Relaxed surfaces of Ru7RhGe12 (P21212)

Miller indices refer to the conventional cell with roughly a = 5.7 Å, b = 11.5 Å, c = 9.3 Å. A slab's termination, or an adsorbate's site, needn't be the most stable one. Unless it was free, the lattice is the bulk crystal's, which may come from another functional.

A (011) slab (24 Ge, 2 Rh and 14 Ru atoms), relaxed in RPBE with the first 20 atoms held:
40
Lattice="5.8279 0 0 0 14.9505 0 0 0 21.5488" pbc="T T F"
Ge 2.01 4.172 9.243
Ge 3.826 11.64 9.301
Ru 0.035 2.597 9.422
Ru 5.799 10.083 9.404
Ru 2.914 13.894 9.45
Ru 2.914 6.422 9.454
Ge 4.272 8.249 10.334
Ge 1.653 0.834 10.38
Ge 4.916 5.252 10.648
Ge 0.904 12.786 10.654
Ge 3.839 2.61 10.833
Ge 1.976 10.045 10.838
Ge 1.556 6.897 11.426
Ge 4.175 14.405 11.494
Ge 4.903 10.903 11.846
Ge 0.938 3.414 11.884
Ru 2.942 4.824 12.149
Rh 0 1.152 12.185
Ru 0 8.649 12.213
Ru 2.879 12.279 12.155
Ge 1.558 0.031 7.606
Ge 4.249 7.487 7.575
Ge 4.383 3.752 7.693
Ge 1.495 11.246 7.738
Ru 5.79 5.58 8.447
Ru 0.037 13.047 8.44
Ru 2.974 1.917 8.577
Ge 0.962 7.841 8.611
Ru 2.874 9.382 8.603
Ge 4.889 0.358 8.693
Ru 2.965 1.784 12.913
Ru 0.014 5.568 12.891
Rh 2.902 9.288 12.921
Ru 5.8 13.084 12.891
Ge 3.946 7.068 13.129
Ge 1.884 14.532 13.174
Ge 1.191 10.947 13.59
Ge 4.532 3.539 13.687
Ge 1.317 7.457 14.123
Ge 4.556 0.051 14.153

A (011) slab (24 Ge, 2 Rh and 14 Ru atoms), relaxed in RPBE with the first 22 atoms held:
40
Lattice="5.8279 0 0 0 14.9505 0 0 0 21.5488" pbc="T T F"
Ge 4.556 0.051 6.146
Ge 1.317 7.457 6.176
Ge 4.532 3.539 6.611
Ge 1.191 10.947 6.709
Ge 1.884 14.532 7.125
Ge 3.946 7.068 7.17
Ru 2.965 1.784 7.386
Ru 0.014 5.568 7.408
Rh 2.902 9.288 7.378
Ru 5.8 13.084 7.408
Rh 0 1.152 8.113
Ru 2.942 4.824 8.15
Ru 0 8.649 8.086
Ru 2.879 12.279 8.144
Ge 0.938 3.414 8.415
Ge 4.903 10.903 8.453
Ge 4.175 14.405 8.805
Ge 1.556 6.897 8.873
Ge 3.839 2.61 9.466
Ge 1.976 10.045 9.461
Ge 0.904 12.786 9.645
Ge 4.916 5.252 9.651
Ge 1.636 0.84 9.9
Ge 4.293 8.242 9.951
Ru 0.011 2.659 10.85
Ru 2.86 6.412 10.893
Ru 5.827 10.128 10.873
Ru 2.974 13.899 10.881
Ge 1.915 4.192 11.337
Ge 3.928 11.671 11.268
Ge 4.912 0.407 11.617
Ru 2.957 1.937 11.727
Ge 0.95 7.882 11.701
Ru 2.894 9.402 11.698
Ru 5.743 5.636 11.863
Ru 0.093 13.104 11.875
Ge 4.373 3.778 12.621
Ge 1.509 11.267 12.574
Ge 1.605 0.057 12.711
Ge 4.216 7.515 12.739

A (011) slab with H added as an adsorbate (24 Ge, 1 H, 2 Rh and 14 Ru atoms), relaxed in RPBE with the first 22 atoms held:
41
Lattice="5.8279 0 0 0 14.9505 0 0 0 21.5488" pbc="T T F"
Ge 4.249 7.487 6.325
Ge 1.558 0.031 6.356
Ge 4.383 3.752 6.443
Ge 1.495 11.246 6.488
Ru 5.79 5.58 7.197
Ru 0.037 13.047 7.19
Ru 2.974 1.917 7.327
Ge 4.889 0.358 7.443
Ge 0.962 7.841 7.361
Ru 2.874 9.382 7.353
Ge 2.01 4.172 7.993
Ge 3.826 11.64 8.051
Ru 0.035 2.597 8.172
Ru 2.914 6.422 8.204
Ru 5.799 10.083 8.154
Ru 2.914 13.894 8.2
Ge 1.653 0.834 9.13
Ge 4.272 8.249 9.084
Ge 4.916 5.252 9.398
Ge 0.904 12.786 9.404
Ge 3.839 2.61 9.583
Ge 1.976 10.045 9.588
Ge 1.643 6.889 10.226
Ge 4.075 14.444 10.298
Ge 4.815 10.793 10.673
Ge 1.007 3.326 10.837
Ru 3.002 4.748 10.877
Ru 2.831 12.237 10.892
Rh 0.046 1.103 10.973
Ru 5.826 8.592 11.026
Ru 0.06 5.512 11.643
Rh 2.869 9.176 11.631
Ru 3.032 1.662 11.666
Ru 5.694 13.021 11.67
Ge 3.985 6.996 11.959
Ge 1.817 14.468 11.978
H 4.017 12.601 12.298
Ge 1.113 10.822 12.356
Ge 4.53 3.508 12.484
Ge 1.348 7.371 12.934
Ge 4.721 0.158 13.008

A (011) slab with H added as an adsorbate (24 Ge, 1 H, 2 Rh and 14 Ru atoms), relaxed in RPBE with the first 22 atoms held:
41
Lattice="5.8279 0 0 0 14.9505 0 0 0 21.5488" pbc="T T F"
Ge 4.556 0.051 6.146
Ge 1.317 7.457 6.176
Ge 4.532 3.539 6.611
Ge 1.191 10.947 6.709
Ge 1.884 14.532 7.125
Ge 3.946 7.068 7.17
Ru 2.965 1.784 7.386
Ru 0.014 5.568 7.408
Rh 2.902 9.288 7.378
Ru 5.8 13.084 7.408
Rh 0 1.152 8.113
Ru 2.942 4.824 8.15
Ru 0 8.649 8.086
Ru 2.879 12.279 8.144
Ge 0.938 3.414 8.415
Ge 4.903 10.903 8.453
Ge 4.175 14.405 8.805
Ge 1.556 6.897 8.873
Ge 3.839 2.61 9.466
Ge 1.976 10.045 9.461
Ge 0.904 12.786 9.645
Ge 4.916 5.252 9.651
Ge 1.631 0.849 9.896
Ge 4.294 8.245 9.952
Ru 0.013 2.648 10.849
Ru 2.945 13.904 10.85
Ru 2.855 6.408 10.891
Ru 0.004 10.118 10.863
Ge 3.948 11.681 11.239
Ge 1.912 4.182 11.344
Ge 4.922 0.393 11.652
Ru 2.963 1.91 11.736
Ge 0.95 7.884 11.71
Ru 2.894 9.402 11.711
Ru 5.742 5.63 11.87
Ru 0.127 13.116 11.998
Ge 4.37 3.765 12.603
Ge 1.522 11.252 12.596
Ge 4.213 7.515 12.736
Ge 1.657 0.028 12.763
H 5.002 12.74 13.268

A (011) slab with S added as an adsorbate (24 Ge, 2 Rh, 14 Ru and 1 S atoms), relaxed in RPBE with the first 22 atoms held:
41
Lattice="5.8279 0 0 0 14.9505 0 0 0 21.5488" pbc="T T F"
Ge 4.249 7.487 6.325
Ge 1.558 0.031 6.356
Ge 4.383 3.752 6.443
Ge 1.495 11.246 6.488
Ru 5.79 5.58 7.197
Ru 0.037 13.047 7.19
Ru 2.974 1.917 7.327
Ge 4.889 0.358 7.443
Ge 0.962 7.841 7.361
Ru 2.874 9.382 7.353
Ge 2.01 4.172 7.993
Ge 3.826 11.64 8.051
Ru 0.035 2.597 8.172
Ru 2.914 6.422 8.204
Ru 5.799 10.083 8.154
Ru 2.914 13.894 8.2
Ge 1.653 0.834 9.13
Ge 4.272 8.249 9.084
Ge 4.916 5.252 9.398
Ge 0.904 12.786 9.404
Ge 3.839 2.61 9.583
Ge 1.976 10.045 9.588
Ge 1.621 6.874 10.214
Ge 4.056 14.453 10.316
Ge 4.842 10.776 10.65
Ge 0.966 3.31 10.84
Ru 2.968 4.74 10.843
Ru 2.873 12.246 10.861
Rh 5.816 1.082 11.001
Ru 5.82 8.572 11.017
Ru 2.92 1.665 11.605
Ru 0.038 5.499 11.641
Rh 2.873 9.197 11.64
Ru 5.741 12.958 11.695
Ge 3.969 6.994 11.945
Ge 1.814 14.438 12.066
Ge 1.133 10.825 12.368
Ge 4.441 3.505 12.468
Ge 1.336 7.36 12.929
S 3.813 12.881 13.09
Ge 4.588 0.414 13.22

A (011) slab with S added as an adsorbate (24 Ge, 2 Rh, 14 Ru and 1 S atoms), relaxed in RPBE with the first 22 atoms held:
41
Lattice="5.8279 0 0 0 14.9505 0 0 0 21.5488" pbc="T T F"
Ge 4.249 7.487 6.325
Ge 1.558 0.031 6.356
Ge 4.383 3.752 6.443
Ge 1.495 11.246 6.488
Ru 5.79 5.58 7.197
Ru 0.037 13.047 7.19
Ru 2.974 1.917 7.327
Ge 4.889 0.358 7.443
Ge 0.962 7.841 7.361
Ru 2.874 9.382 7.353
Ge 2.01 4.172 7.993
Ge 3.826 11.64 8.051
Ru 0.035 2.597 8.172
Ru 2.914 6.422 8.204
Ru 5.799 10.083 8.154
Ru 2.914 13.894 8.2
Ge 1.653 0.834 9.13
Ge 4.272 8.249 9.084
Ge 4.916 5.252 9.398
Ge 0.904 12.786 9.404
Ge 3.839 2.61 9.583
Ge 1.976 10.045 9.588
Ge 1.648 6.943 10.231
Ge 4.072 14.409 10.311
Ge 0.972 3.292 10.711
Ge 4.847 10.812 10.787
Ru 2.83 12.192 10.838
Ru 2.93 4.8 10.861
Rh 0.039 1.075 10.991
Ru 0 8.585 11.009
Ru 3.007 1.665 11.625
Ru 5.759 13.025 11.637
Ru 0.059 5.467 11.71
Rh 2.89 9.161 11.654
Ge 4.011 6.998 11.981
Ge 1.836 14.465 12.016
Ge 4.54 3.446 12.442
Ge 1.256 10.951 12.385
Ge 4.561 14.912 12.959
S 1.998 5.427 13.089
Ge 1.155 7.827 13.215

A (011) slab (24 Ge, 2 Rh and 14 Ru atoms), relaxed in RPBE with the first 22 atoms held:
40
Lattice="5.8279 0 0 0 14.9505 0 0 0 21.5488" pbc="T T F"
Ge 4.249 7.487 6.325
Ge 1.558 0.031 6.356
Ge 4.383 3.752 6.443
Ge 1.495 11.246 6.488
Ru 5.79 5.58 7.197
Ru 0.037 13.047 7.19
Ru 2.974 1.917 7.327
Ge 4.889 0.358 7.443
Ge 0.962 7.841 7.361
Ru 2.874 9.382 7.353
Ge 2.01 4.172 7.993
Ge 3.826 11.64 8.051
Ru 0.035 2.597 8.172
Ru 2.914 6.422 8.204
Ru 5.799 10.083 8.154
Ru 2.914 13.894 8.2
Ge 1.653 0.834 9.13
Ge 4.272 8.249 9.084
Ge 4.916 5.252 9.398
Ge 0.904 12.786 9.404
Ge 3.839 2.61 9.583
Ge 1.976 10.045 9.588
Ge 1.61 6.88 10.2
Ge 4.099 14.393 10.289
Ge 1.013 3.328 10.848
Ge 4.795 10.823 10.767
Ru 3.004 4.764 10.876
Ru 2.788 12.216 10.878
Rh 0.033 1.102 10.982
Ru 0.004 8.612 11.016
Ru 0.056 5.526 11.641
Ru 5.745 13.039 11.64
Ru 3 1.708 11.659
Rh 2.882 9.218 11.664
Ge 3.971 7.011 11.908
Ge 1.845 14.472 11.956
Ge 1.139 10.867 12.333
Ge 4.547 3.489 12.463
Ge 1.339 7.383 12.91
Ge 4.551 14.933 12.938
